Relaxed point defects in C6B25N25 (Imm2)

Each is one defect in a periodic cell, named by the atoms that it adds and removes. Nearby atoms may have rearranged, and its site needn't be the most stable one. Unless it was free, the lattice is the bulk crystal's, which may come from another functional.

B in place of one C atom (B51C11N50, charge -1), loosely relaxed in r2SCAN+rVV10:
112
Lattice="0 0 -8.6452 -8.7427 6.498 2.1613 8.7427 6.498 -2.1613" pbc="T T T"
C 8.691 6.491 -9.47
B 3.738 3.225 -9.366
N 3.747 6.495 -9.36
N 6.254 6.495 -9.361
B 3.738 9.754 -9.366
C 7.508 6.49 -8.708
B 0.002 6.492 -8.633
B 2.5 6.493 -8.634
B 5 6.494 -8.633
N -1.258 3.193 -7.924
N 1.242 3.19 -7.924
N 3.74 3.226 -7.925
N -1.258 9.781 -7.923
N 1.242 9.785 -7.923
N 3.74 9.754 -7.926
C 7.52 6.491 -7.281
B -2.504 3.207 -7.205
B -0.007 3.169 -7.202
B 2.489 3.197 -7.205
N -4.974 6.487 -7.194
N -2.49 6.491 -7.192
N 0.004 6.493 -7.193
N 2.498 6.493 -7.193
N 4.984 6.496 -7.197
B -2.504 9.77 -7.204
B -0.007 9.804 -7.202
B 2.489 9.778 -7.205
B -6.225 6.489 -6.478
B -3.736 6.488 -6.467
B -1.244 6.491 -6.474
B 1.251 6.491 -6.476
B 3.747 6.493 -6.477
B 6.248 6.492 -6.5
N -2.506 3.21 -5.764
N -0.008 3.189 -5.762
N 2.491 3.204 -5.764
N -2.506 9.767 -5.763
N -0.008 9.784 -5.762
N 2.491 9.774 -5.764
N -6.212 6.483 -5.052
C 8.723 6.487 -5.106
B -3.753 3.233 -5.044
B -1.254 3.18 -5.043
B 1.24 3.172 -5.043
B 3.738 3.219 -5.045
N -3.728 6.485 -5.027
N -1.24 6.49 -5.033
N 1.256 6.491 -5.034
N 3.761 6.495 -5.036
N 6.275 6.492 -5.044
B -3.753 9.745 -5.044
B -1.254 9.795 -5.043
B 1.24 9.804 -5.043
B 3.737 9.76 -5.045
B -7.5 6.484 -4.379
C 7.509 6.489 -4.365
C 0 12.982 -4.393
B -4.989 6.487 -4.308
B -2.487 6.486 -4.305
B 0.006 6.49 -4.312
B 2.507 6.492 -4.317
B 5.016 6.493 -4.312
N -3.755 3.236 -3.602
N -1.257 3.2 -3.601
N 1.242 3.194 -3.601
N 3.74 3.222 -3.602
N -3.754 9.744 -3.602
N -1.257 9.776 -3.6
N 1.241 9.782 -3.601
N 3.739 9.757 -3.602
C 7.504 6.494 -2.963
B -2.504 3.215 -2.883
B -0.007 3.185 -2.881
B 2.489 3.203 -2.882
C -7.52 6.48 -2.894
N -4.988 6.48 -2.858
N -2.491 6.489 -2.864
N 0.002 6.492 -2.871
N 2.493 6.493 -2.876
N 4.977 6.496 -2.876
B -2.504 9.763 -2.882
B -0.007 9.79 -2.88
B 2.488 9.776 -2.882
C 8.718 6.49 -2.257
B 1.248 6.491 -2.153
B 3.738 6.494 -2.155
B 6.227 6.493 -2.165
B -6.251 6.479 -2.133
B -3.748 6.485 -2.15
B -1.246 6.491 -2.149
N -2.507 3.218 -1.441
N -0.008 3.201 -1.44
N 2.49 3.207 -1.441
N -2.506 9.759 -1.44
N -0.008 9.774 -1.439
N 2.49 9.769 -1.441
B -3.755 3.236 -0.722
B -1.256 3.19 -0.719
B 1.239 3.183 -0.719
N -6.28 6.484 -0.681
N -3.756 6.488 -0.706
N -1.248 6.493 -0.707
N 1.251 6.493 -0.712
B -3.754 9.742 -0.721
B -1.255 9.785 -0.718
B 1.24 9.791 -0.719
C -7.536 6.484 -0.033
B -5.01 6.485 0.025
B -2.503 6.49 0.011
N -3.755 3.233 0.72
N -3.755 9.746 0.721
C -7.528 6.487 1.374

B in place of one N atom (B51C12N49, charge +2), loosely relaxed in r2SCAN+rVV10:
112
Lattice="0 0 -8.6452 -8.7427 6.498 2.1613 8.7427 6.498 -2.1613" pbc="T T T"
B 3.622 9.783 -9.532
N 3.885 6.451 -9.173
N 6.405 6.469 -9.181
B 2.625 6.474 -8.453
C 7.635 6.49 -8.513
B 0.119 6.5 -8.448
B 5.136 6.461 -8.446
N 1.12 3.221 -8.163
N -1.38 3.266 -8.125
N -1.384 9.786 -8.067
N 1.124 9.789 -8.075
N 3.625 9.802 -8.091
B 2.264 3.016 -7.416
B -0.15 3.236 -7.412
B -2.628 3.26 -7.389
B -0.119 9.782 -7.351
B 2.375 9.786 -7.362
B -2.611 9.692 -7.345
C 7.65 6.503 -7.102
N -2.386 6.498 -6.998
N 0.117 6.469 -7.008
N 2.62 6.465 -7.013
N 5.115 6.466 -7.011
N -4.854 7.045 -6.921
C -8.624 6.525 -6.393
B -1.12 6.447 -6.279
B 1.371 6.478 -6.289
B 3.865 6.475 -6.29
B 6.359 6.488 -6.308
B -6.165 6.666 -6.273
B -3.581 6.562 -6.243
B -4.912 8.543 -6.222
N 2.419 3.095 -6.015
N -0.115 3.226 -5.981
N -2.619 3.239 -5.95
N -2.589 9.553 -5.908
N -0.112 9.774 -5.912
N 2.379 9.783 -5.922
B 1.124 3.208 -5.277
B 3.663 3.083 -5.248
B -1.373 3.23 -5.243
B -3.868 3.255 -5.218
B -3.745 9.139 -5.159
B -1.34 9.708 -5.182
B 1.137 9.783 -5.193
B 3.627 9.754 -5.209
C -8.633 6.509 -4.943
N 3.889 6.486 -4.851
N 6.413 6.499 -4.856
N -3.644 6.361 -4.831
N -1.135 6.42 -4.841
N -6.175 6.549 -4.839
N 1.374 6.488 -4.85
C -7.415 6.511 -4.185
C 7.642 6.522 -4.188
B -4.886 6.447 -4.097
B -2.374 6.38 -4.108
B 0.124 6.471 -4.125
B 2.628 6.5 -4.132
B 5.137 6.489 -4.126
N -3.869 3.237 -3.778
N -1.375 3.242 -3.805
N 1.123 3.3 -3.844
N 3.627 3.254 -3.813
N -3.825 9.428 -3.759
N 1.132 9.777 -3.752
N 3.623 9.764 -3.768
N -1.355 9.715 -3.745
B -2.624 3.235 -3.069
B -0.134 3.29 -3.106
B 2.356 3.343 -3.141
B -2.593 9.658 -3.03
B -0.107 9.768 -3.025
B 2.378 9.777 -3.038
C -7.404 6.524 -2.773
C 7.647 6.505 -2.777
N -2.385 6.44 -2.67
N -4.874 6.494 -2.672
N 0.117 6.493 -2.684
N 2.618 6.5 -2.691
N 5.111 6.475 -2.69
C -8.618 6.531 -2.073
B -3.624 6.51 -1.952
B -1.126 6.491 -1.96
B 1.369 6.505 -1.968
B 3.861 6.481 -1.97
B 6.358 6.478 -1.987
B -6.121 6.552 -1.972
N -0.144 3.316 -1.659
N 2.326 3.378 -1.695
N -2.63 3.244 -1.627
N -2.621 9.765 -1.589
N -0.123 9.783 -1.584
N 2.374 9.793 -1.597
B 3.52 3.152 -1.04
B 1.081 3.304 -0.967
B -3.875 3.258 -0.896
B -1.39 3.266 -0.923
B -3.875 9.765 -0.907
B -1.366 9.795 -0.867
B 1.128 9.793 -0.87
C -8.621 6.559 -0.617
N -1.143 6.524 -0.517
N 1.37 6.49 -0.526
N -3.659 6.644 -0.501
N -6.157 6.673 -0.515
C -7.411 6.623 0.131
B -2.382 6.564 0.205
B -4.897 6.8 0.193
N -3.873 3.281 0.546
N -3.898 9.75 0.577
C -7.406 6.602 1.542

B in place of one N atom (B51C12N49, charge +4), loosely relaxed in r2SCAN+rVV10:
112
Lattice="0 0 -8.6452 -8.7427 6.498 2.1613 8.7427 6.498 -2.1613" pbc="T T T"
N 3.774 6.509 -9.419
N 6.303 6.521 -9.444
B 3.757 3.273 -9.289
B 3.734 9.774 -9.288
C 7.499 6.521 -8.839
B 2.501 6.495 -8.696
B 4.994 6.537 -8.694
N -1.259 3.015 -7.838
N 1.253 3.02 -7.838
N 3.743 3.247 -7.845
N -1.252 9.803 -7.848
N 1.243 9.809 -7.849
N 3.74 9.796 -7.847
C 7.536 6.735 -7.393
C 0.002 12.981 -7.435
B -0.002 2.79 -7.288
N -4.992 6.513 -7.268
N -2.5 6.484 -7.255
N 0.001 6.46 -7.256
N 2.502 6.48 -7.256
N 4.995 6.574 -7.263
B -2.526 3.13 -7.142
B 2.52 3.137 -7.142
B -2.495 9.794 -7.126
B -0.005 9.8 -7.126
B 2.483 9.805 -7.125
B -6.229 6.496 -6.602
B 6.214 6.646 -6.566
B -3.732 6.502 -6.541
B -1.243 6.473 -6.535
B 1.246 6.472 -6.535
B 3.731 6.518 -6.536
N -2.502 3.127 -5.695
N 2.496 3.134 -5.696
N -2.503 9.817 -5.685
N -0.003 9.833 -5.685
N 2.497 9.834 -5.686
B 0.002 1.596 -5.563
N -6.297 6.528 -5.122
N -3.769 6.506 -5.097
N -1.253 6.458 -5.093
N 1.257 6.461 -5.093
N 3.768 6.513 -5.099
N 6.289 6.575 -5.129
B -3.784 3.26 -4.957
B 3.779 3.261 -4.957
B -3.74 9.789 -4.964
B -1.25 9.813 -4.964
B 1.244 9.818 -4.964
B 3.733 9.814 -4.96
B -1.419 2.946 -4.867
B 1.413 2.951 -4.868
C 0.004 0.072 -4.487
C -7.494 6.525 -4.52
C 7.511 6.539 -4.478
B -4.988 6.543 -4.371
B -2.496 6.492 -4.373
B 0.003 6.467 -4.373
B 2.502 6.49 -4.374
B 5.003 6.524 -4.385
N -1.242 3.141 -3.513
N 1.236 3.147 -3.514
N -3.748 3.289 -3.525
N 3.743 3.278 -3.524
N -3.747 9.802 -3.524
N -1.248 9.825 -3.525
N 1.247 9.823 -3.525
N 3.745 9.81 -3.523
C 7.521 6.486 -3.07
C -7.53 6.739 -3.073
C 0.002 0.064 -3.048
N -2.496 6.493 -2.934
N 0.004 6.461 -2.932
N 2.506 6.485 -2.932
N 4.997 6.507 -2.946
N -4.99 6.586 -2.941
B -0.003 3.18 -2.776
B -2.529 3.261 -2.786
B 2.524 3.256 -2.787
B -2.488 9.807 -2.802
B 0 9.803 -2.802
B 2.49 9.801 -2.803
B 6.234 6.491 -2.279
B -3.725 6.533 -2.213
B -1.241 6.487 -2.21
B 1.25 6.483 -2.211
B 3.738 6.503 -2.217
B -6.209 6.657 -2.244
N -0.003 3.211 -1.353
N -2.5 3.269 -1.357
N 2.495 3.26 -1.357
N -2.502 9.804 -1.364
N -0.002 9.791 -1.363
N 2.498 9.794 -1.363
N -3.763 6.531 -0.777
N -1.252 6.485 -0.77
N 1.259 6.479 -0.77
N -6.282 6.585 -0.807
B -1.26 3.185 -0.657
B 1.255 3.182 -0.657
B -3.762 3.277 -0.644
B -3.736 9.795 -0.639
B -1.249 9.79 -0.644
B 1.244 9.789 -0.645
C -7.505 6.544 -0.158
C 0.004 12.963 -0.229
B -4.997 6.534 -0.061
B -2.496 6.504 -0.052
B 0.003 6.48 -0.052
N -3.748 3.239 0.799
N -3.75 9.8 0.8
C -7.514 6.491 1.249

B in place of one N atom (B51C12N49, charge -2), relaxed in r2SCAN+rVV10:
112
Lattice="0 0 -8.6452 -8.7427 6.498 2.1613 8.7427 6.498 -2.1613" pbc="T T T"
N 3.792 6.489 -9.357
N 6.295 6.484 -9.365
B 3.729 9.782 -9.373
B 3.727 3.224 -9.346
C 7.53 6.475 -8.697
B 0.028 6.443 -8.631
B 2.536 6.472 -8.635
B 5.037 6.477 -8.626
N 3.719 3.176 -7.931
N -1.269 3.259 -7.931
N 1.226 3.27 -7.929
N -1.261 9.79 -7.926
N 1.236 9.785 -7.93
N 3.732 9.792 -7.933
C 7.536 6.473 -7.286
C -0.005 12.976 -7.286
B 2.497 3.212 -7.219
B -2.515 3.277 -7.21
B -0.015 3.256 -7.211
N -4.987 6.507 -7.22
N -2.466 6.507 -7.225
N 0.029 6.471 -7.192
N 2.526 6.48 -7.195
N 5.013 6.495 -7.193
B -2.512 9.73 -7.183
B -0.018 9.786 -7.206
B 2.482 9.793 -7.212
B -6.223 6.525 -6.487
B -1.236 6.523 -6.469
B 1.274 6.469 -6.476
B 3.77 6.475 -6.478
B 6.261 6.47 -6.493
B -3.724 6.774 -6.514
N -0.018 3.249 -5.769
N 2.482 3.188 -5.766
N -2.515 3.279 -5.77
N -2.503 9.684 -5.768
N -0.011 9.773 -5.767
N 2.483 9.78 -5.771
B 1.24 3.215 -5.052
B -3.762 3.307 -5.051
B -1.263 3.26 -5.051
B -1.281 9.723 -5.055
B 1.228 9.771 -5.051
B 3.73 9.783 -5.053
B 3.748 3.212 -5.049
N -1.19 6.531 -5.026
N 1.299 6.458 -5.035
N 3.794 6.485 -5.036
N 6.301 6.48 -5.04
N -6.31 6.557 -5.029
B -3.747 7.32 -5.03
B -3.761 9.206 -5.042
C -7.529 6.487 -4.382
C 7.54 6.473 -4.377
C 0.01 12.961 -4.418
B 0.04 6.464 -4.317
B 2.54 6.469 -4.315
B 5.04 6.477 -4.31
B -5.037 6.777 -4.282
B -2.444 6.78 -4.29
N -1.266 3.25 -3.608
N 1.231 3.237 -3.606
N -3.763 3.281 -3.609
N 3.73 3.265 -3.597
N -3.763 9.68 -3.588
N -1.267 9.698 -3.602
N 1.232 9.743 -3.606
N 3.73 9.763 -3.61
C -7.527 6.471 -2.963
C 7.538 6.481 -2.966
C 0.012 12.959 -2.959
B -0.015 3.243 -2.888
B -2.513 3.272 -2.891
B 2.483 3.259 -2.882
N 0.044 6.446 -2.869
N -2.449 6.486 -2.851
N 2.53 6.477 -2.873
N 5.013 6.488 -2.872
B -2.533 9.717 -2.886
B -0.027 9.73 -2.888
B 2.477 9.757 -2.89
N -4.997 6.493 -2.847
B -6.237 6.446 -2.167
B -3.721 6.486 -2.165
B 3.769 6.482 -2.151
B 6.261 6.48 -2.17
B -1.215 6.428 -2.147
B 1.279 6.458 -2.149
N -2.517 3.257 -1.448
N -0.02 3.258 -1.447
N 2.476 3.279 -1.445
N -0.016 9.745 -1.443
N -2.514 9.771 -1.434
N 2.481 9.761 -1.448
B -3.765 3.267 -0.728
B -1.265 3.253 -0.727
B 1.232 3.261 -0.724
N -6.285 6.421 -0.717
N -3.748 6.427 -0.721
N -1.214 6.4 -0.708
N 1.288 6.46 -0.706
B -3.763 9.747 -0.71
B -1.268 9.774 -0.718
B 1.229 9.77 -0.726
C 0.008 12.977 -0.095
C -7.513 6.449 -0.049
B -5.006 6.438 0.009
B -2.481 6.432 0
N -3.765 3.267 0.713
N -3.764 9.716 0.726
C -7.516 6.47 1.367

B in place of one N atom (B51C12N49, charge +1, atomic moments summing to 0.7 μB), loosely relaxed in r2SCAN+rVV10:
112
Lattice="0 0 -8.6452 -8.7427 6.498 2.1613 8.7427 6.498 -2.1613" pbc="T T T"
N 3.875 6.455 -9.157
N 6.396 6.469 -9.164
C 7.629 6.478 -8.496
B 0.108 6.503 -8.432
B 2.615 6.468 -8.437
B 5.127 6.463 -8.43
N 1.122 3.153 -8.158
N -1.367 3.285 -8.13
N -1.363 9.8 -8.104
N 1.143 9.791 -8.104
N 3.639 9.797 -8.109
B 2.297 2.812 -7.445
B -0.126 3.229 -7.419
B -2.612 3.275 -7.4
B -2.602 9.715 -7.388
B -0.104 9.789 -7.385
B 2.39 9.784 -7.385
C 7.639 6.492 -7.084
N 0.105 6.479 -6.991
N 2.608 6.465 -6.997
N 5.103 6.473 -6.994
N -2.398 6.553 -6.979
N -4.878 7.04 -6.905
C -8.636 6.521 -6.372
B -1.136 6.478 -6.263
B 1.359 6.474 -6.274
B 3.853 6.475 -6.275
B 6.35 6.49 -6.292
B -3.608 6.623 -6.228
B -6.167 6.698 -6.243
B -5.017 8.615 -6.146
N 2.404 3.013 -6.016
N -0.11 3.221 -5.982
N -2.609 3.255 -5.96
N -2.575 9.585 -5.947
N -0.098 9.777 -5.946
N 2.393 9.771 -5.944
B 3.655 3.065 -5.275
B 1.141 3.182 -5.286
B -1.359 3.239 -5.25
B -3.854 3.263 -5.231
B -3.746 9.188 -5.208
B -1.333 9.721 -5.221
B 3.638 9.75 -5.227
B 1.146 9.777 -5.222
C -8.637 6.489 -4.918
N -3.657 6.387 -4.816
N -1.149 6.443 -4.824
N -6.184 6.47 -4.814
N 1.362 6.487 -4.834
N 3.876 6.492 -4.836
N 6.397 6.504 -4.841
C -7.421 6.462 -4.158
C 7.63 6.521 -4.174
B -4.904 6.429 -4.079
B -2.394 6.407 -4.094
B 0.111 6.475 -4.11
B 2.617 6.494 -4.116
B 5.126 6.494 -4.109
N -3.857 3.242 -3.791
N -1.363 3.257 -3.809
N 1.134 3.291 -3.847
N 3.638 3.259 -3.838
N -3.821 9.469 -3.794
N -1.345 9.724 -3.782
N 1.145 9.767 -3.781
N 3.636 9.758 -3.786
B -2.609 3.247 -3.079
B -0.114 3.29 -3.108
B 2.374 3.324 -3.142
B -2.589 9.687 -3.069
B -0.099 9.77 -3.06
B 2.39 9.769 -3.062
C 7.638 6.499 -2.762
C -7.417 6.481 -2.747
N -2.398 6.455 -2.653
N 0.105 6.491 -2.669
N 2.607 6.494 -2.674
N 5.102 6.483 -2.672
N -4.887 6.482 -2.65
C -8.633 6.508 -2.049
B 1.357 6.495 -1.952
B 3.852 6.478 -1.953
B 6.351 6.476 -1.97
B -6.133 6.532 -1.944
B -3.639 6.523 -1.931
B -1.141 6.499 -1.943
N -0.126 3.31 -1.662
N 2.354 3.336 -1.697
N -2.616 3.256 -1.638
N -2.602 9.801 -1.631
N -0.106 9.79 -1.619
N 2.388 9.788 -1.621
B 3.582 3.115 -1.052
B 1.108 3.254 -0.958
B -3.861 3.263 -0.909
B -1.37 3.274 -0.927
B -3.857 9.803 -0.942
B -1.352 9.814 -0.904
B 1.141 9.795 -0.899
B 3.634 9.784 -0.905
C -8.632 6.55 -0.593
N -1.154 6.537 -0.501
N 1.359 6.485 -0.51
N -6.168 6.669 -0.489
N -3.67 6.661 -0.482
C -7.421 6.622 0.16
B -2.396 6.593 0.224
B -4.91 6.804 0.228
N -3.861 3.287 0.532
N -3.866 9.783 0.518
C -7.421 6.617 1.57

B in place of one N atom (B51C12N49, charge -1, atomic moments summing to 0.5 μB), loosely relaxed in r2SCAN+rVV10:
112
Lattice="0 0 -8.6452 -8.7427 6.498 2.1613 8.7427 6.498 -2.1613" pbc="T T T"
B 3.735 3.264 -9.363
N 3.782 6.482 -9.356
N 6.285 6.481 -9.365
B 3.738 9.762 -9.368
C 7.518 6.473 -8.7
B 0.026 6.421 -8.63
B 2.526 6.463 -8.636
B 5.027 6.484 -8.63
N -1.258 3.226 -7.926
N 1.238 3.239 -7.927
N 3.731 3.303 -7.928
N -1.257 9.766 -7.925
N 1.241 9.759 -7.925
N 3.738 9.769 -7.928
C 7.524 6.474 -7.289
C -0.017 12.971 -7.287
B -0.009 3.226 -7.205
B -2.506 3.25 -7.207
B 2.49 3.255 -7.208
N -5.001 6.52 -7.241
N -2.467 6.514 -7.241
N 0.027 6.454 -7.191
N 2.523 6.471 -7.196
N 5.003 6.495 -7.195
B -2.505 9.774 -7.202
B -0.009 9.766 -7.204
B 2.49 9.769 -7.207
B -3.731 6.757 -6.566
B -6.233 6.526 -6.491
B -1.235 6.521 -6.475
B 1.274 6.458 -6.475
B 3.763 6.48 -6.474
B 6.251 6.48 -6.495
N -0.011 3.231 -5.764
N 2.489 3.236 -5.764
N -2.509 3.254 -5.766
N -2.502 9.81 -5.767
N -0.009 9.759 -5.765
N 2.487 9.756 -5.766
B -1.259 3.236 -5.045
B 1.239 3.214 -5.045
B -3.756 3.278 -5.045
B 3.74 3.258 -5.044
N 1.3 6.445 -5.035
N -1.182 6.548 -5.029
N 3.791 6.48 -5.033
N 6.295 6.48 -5.043
N -6.33 6.574 -5.03
B -3.751 7.163 -5.038
B -3.755 9.72 -5.043
B -1.26 9.779 -5.045
B 1.237 9.756 -5.045
B 3.735 9.76 -5.047
C -7.549 6.49 -4.38
C 7.53 6.467 -4.378
C -0.004 12.958 -4.419
B 0.047 6.458 -4.317
B 2.539 6.458 -4.313
B 5.037 6.479 -4.309
B -5.082 6.771 -4.269
B -2.412 6.767 -4.275
N -1.259 3.226 -3.603
N 1.24 3.211 -3.603
N 3.737 3.246 -3.601
N -3.758 3.259 -3.604
N 1.239 9.738 -3.602
N 3.737 9.743 -3.605
N -3.757 9.807 -3.595
N -1.259 9.758 -3.602
C -7.541 6.47 -2.963
C 7.53 6.472 -2.967
C -0.001 12.952 -2.962
B -2.508 3.246 -2.886
B -0.01 3.212 -2.883
B 2.488 3.228 -2.882
N 0.041 6.43 -2.871
N 2.527 6.457 -2.872
N 5.006 6.482 -2.873
B -0.012 9.744 -2.882
B 2.487 9.743 -2.884
B -2.51 9.77 -2.883
N -5.013 6.515 -2.844
N -2.448 6.502 -2.847
B -6.255 6.447 -2.164
B 1.277 6.437 -2.151
B -3.73 6.492 -2.168
B 3.764 6.473 -2.15
B 6.253 6.478 -2.17
B -1.212 6.417 -2.146
N -2.509 3.23 -1.444
N -0.011 3.221 -1.442
N 2.487 3.242 -1.442
N -0.01 9.733 -1.44
N 2.489 9.746 -1.443
N -2.508 9.759 -1.439
B -3.756 3.245 -0.723
B -1.259 3.22 -0.723
B 1.237 3.225 -0.722
N -6.304 6.415 -0.72
N -3.753 6.42 -0.728
N -1.213 6.379 -0.712
N 1.281 6.436 -0.709
B -3.756 9.749 -0.718
B -1.258 9.755 -0.72
B 1.239 9.752 -0.722
C -0.003 12.967 -0.095
C -7.529 6.44 -0.047
B -5.02 6.434 -0.012
B -2.48 6.42 -0.016
N -3.756 3.246 0.719
N -3.757 9.759 0.722
C -7.526 6.46 1.367

N in place of one B atom (B49C12N51, charge +2), loosely relaxed in r2SCAN+rVV10:
112
Lattice="0 0 -8.6452 -8.7427 6.498 2.1613 8.7427 6.498 -2.1613" pbc="T T T"
C 8.722 6.494 -9.454
B 3.758 3.234 -9.367
N 6.282 6.494 -9.355
B 3.756 9.751 -9.367
N 3.758 6.496 -9.341
C 7.5 6.493 -8.695
B -0.021 6.492 -8.624
B 2.491 6.494 -8.622
B 5.001 6.495 -8.616
N -1.24 3.234 -7.924
N 1.259 3.218 -7.924
N 3.757 3.221 -7.925
N -1.24 9.752 -7.924
N 1.258 9.762 -7.924
N 3.756 9.762 -7.925
C 7.533 6.492 -7.285
B -2.488 3.243 -7.205
B 0.008 3.237 -7.203
B 2.507 3.237 -7.204
N -5.097 6.494 -7.169
N -2.56 6.494 -7.192
N -0.031 6.493 -7.183
N 2.487 6.495 -7.179
N 4.996 6.496 -7.177
B -2.488 9.745 -7.204
B 0.008 9.743 -7.202
B 2.506 9.743 -7.204
N -6.314 6.487 -6.525
B -3.779 6.495 -6.455
B -1.28 6.494 -6.466
B 1.229 6.493 -6.461
B 3.733 6.495 -6.459
B 6.242 6.492 -6.486
N -2.489 3.239 -5.764
N 0.01 3.237 -5.763
N 2.508 3.228 -5.764
N -2.488 9.747 -5.763
N 0.009 9.741 -5.763
N 2.507 9.751 -5.764
N -6.315 6.497 -5.134
B -3.736 3.241 -5.044
B -1.238 3.235 -5.044
B 1.257 3.234 -5.044
B 3.757 3.242 -5.044
N -3.785 6.497 -5.037
N -1.277 6.494 -5.025
N 1.242 6.493 -5.02
N 3.767 6.494 -5.018
N 6.306 6.491 -5.023
B -3.735 9.742 -5.043
B -1.238 9.746 -5.043
B 1.257 9.743 -5.043
B 3.756 9.741 -5.045
C -7.544 6.493 -4.422
C 7.528 6.487 -4.382
B -5.008 6.495 -4.338
B -2.51 6.494 -4.301
B -0.012 6.492 -4.302
B 2.498 6.492 -4.299
B 5.009 6.492 -4.289
N -3.737 3.241 -3.603
N -1.239 3.23 -3.602
N 1.259 3.226 -3.602
N 3.757 3.233 -3.603
N -3.736 9.743 -3.602
N -1.239 9.752 -3.601
N 1.258 9.753 -3.602
N 3.756 9.755 -3.603
C -7.52 6.493 -3.002
C 7.55 6.489 -2.96
B -2.487 3.239 -2.883
B 0.01 3.235 -2.882
B 2.507 3.233 -2.884
N -5.016 6.495 -2.907
N -2.525 6.494 -2.864
N -0.018 6.492 -2.86
N 2.492 6.493 -2.858
N 4.998 6.494 -2.856
B -2.487 9.745 -2.881
B 0.009 9.744 -2.882
B 2.506 9.75 -2.884
C -8.726 6.491 -2.275
B -6.251 6.491 -2.208
B -3.766 6.494 -2.158
B 6.244 6.491 -2.162
B -1.264 6.492 -2.141
B 1.236 6.492 -2.139
B 3.736 6.494 -2.137
N -2.489 3.238 -1.441
N 0.01 3.234 -1.44
N 2.508 3.207 -1.441
N -2.488 9.748 -1.44
N 0.009 9.746 -1.44
N 2.506 9.776 -1.441
C -8.718 6.49 -0.799
B -3.737 3.247 -0.722
B -1.239 3.238 -0.721
B 1.257 3.233 -0.721
N -6.298 6.491 -0.741
N -3.81 6.494 -0.7
N -1.284 6.493 -0.699
N 1.236 6.493 -0.696
B -3.737 9.742 -0.722
B -1.24 9.745 -0.72
B 1.256 9.747 -0.721
C -7.498 6.488 -0.071
C -0.001 12.986 -0.074
B -5.055 6.492 -0.008
B -2.533 6.493 0.01
N -3.738 3.254 0.72
N -3.737 9.738 0.72
C -7.484 6.489 1.392

N in place of one B atom (B49C12N51, charge -2), loosely relaxed in r2SCAN+rVV10:
112
Lattice="0 0 -8.6452 -8.7427 6.498 2.1613 8.7427 6.498 -2.1613" pbc="T T T"
N 3.773 6.461 -9.364
N 6.31 6.47 -9.367
B 3.743 9.698 -9.376
B 3.737 3.163 -9.346
C 7.559 6.489 -8.7
B -0.015 6.467 -8.639
B 2.505 6.466 -8.647
B 5.033 6.452 -8.636
N 3.725 3.084 -7.929
N -1.259 3.204 -7.934
N 1.236 3.258 -7.929
N 3.736 9.679 -7.936
N -1.255 9.771 -7.923
N 1.243 9.769 -7.932
C 7.549 6.487 -7.285
B -2.509 3.182 -7.214
B -0.008 3.234 -7.212
B 2.503 3.193 -7.218
N -2.552 6.227 -7.238
N -4.906 6.255 -7.21
N -0.047 6.488 -7.198
N 2.481 6.476 -7.203
N 4.994 6.464 -7.199
B -2.504 9.664 -7.184
B 2.492 9.746 -7.217
B -0.009 9.777 -7.206
N -3.744 5.773 -6.586
B -6.139 6.513 -6.491
B -1.345 6.492 -6.483
B 1.212 6.497 -6.487
B 3.739 6.464 -6.487
B 6.255 6.464 -6.499
N -2.503 3.163 -5.774
N -0.008 3.243 -5.77
N 2.494 3.223 -5.764
N -2.492 9.576 -5.767
N -0.004 9.775 -5.767
N 2.491 9.767 -5.774
B -3.754 3.225 -5.063
B -1.257 3.21 -5.055
B 1.247 3.24 -5.051
C -8.699 6.526 -5.12
B -1.271 9.709 -5.055
B 1.238 9.783 -5.052
B 3.739 9.754 -5.057
B 3.758 3.282 -5.044
N 1.228 6.512 -5.042
N 3.762 6.485 -5.043
N 6.296 6.486 -5.046
N -6.22 6.689 -5.029
N -1.318 6.682 -5.041
B -3.756 9.161 -5.017
N -3.771 7.568 -4.783
C 7.547 6.497 -4.379
C -7.465 6.58 -4.379
B 2.493 6.494 -4.327
B 5.025 6.475 -4.317
B -0.051 6.575 -4.337
B -2.566 6.938 -4.291
B -4.963 6.952 -4.265
N -3.755 3.25 -3.617
N -1.257 3.235 -3.611
N 1.242 3.272 -3.606
N 3.739 3.319 -3.592
N -1.261 9.74 -3.602
N 3.739 9.725 -3.615
N -3.755 9.762 -3.587
N 1.24 9.765 -3.608
C 7.569 6.508 -2.965
C -7.502 6.557 -2.96
B -2.505 3.237 -2.896
B -0.006 3.247 -2.889
B 2.492 3.286 -2.878
N -0.007 6.549 -2.887
N 2.5 6.498 -2.881
N 5.011 6.476 -2.876
N -4.981 6.577 -2.862
N -2.5 6.571 -2.877
B 2.488 9.742 -2.891
B -2.525 9.792 -2.883
B -0.017 9.772 -2.888
C -8.72 6.51 -2.255
B -6.221 6.524 -2.166
B -3.738 6.518 -2.154
B -1.259 6.512 -2.166
B 1.241 6.505 -2.165
B 3.755 6.472 -2.162
B 6.276 6.48 -2.173
N -2.507 3.21 -1.454
N 2.491 9.726 -1.451
N -0.01 3.255 -1.448
N 2.488 3.269 -1.441
N -2.505 9.827 -1.431
N -0.007 9.781 -1.444
C -8.716 6.501 -0.795
B -3.754 3.19 -0.731
B -1.256 3.213 -0.73
B 1.242 3.247 -0.723
N -3.757 6.357 -0.739
N -6.26 6.483 -0.711
N -1.255 6.454 -0.723
N 1.249 6.477 -0.718
B -3.753 9.775 -0.707
B -1.258 9.802 -0.717
B 1.24 9.77 -0.728
B -2.514 6.345 -0.01
B -4.99 6.376 0.013
C -7.492 6.494 -0.049
N -3.755 3.132 0.704
N -3.755 9.674 0.726
C -7.458 6.517 1.37
C -8.692 6.525 2.07
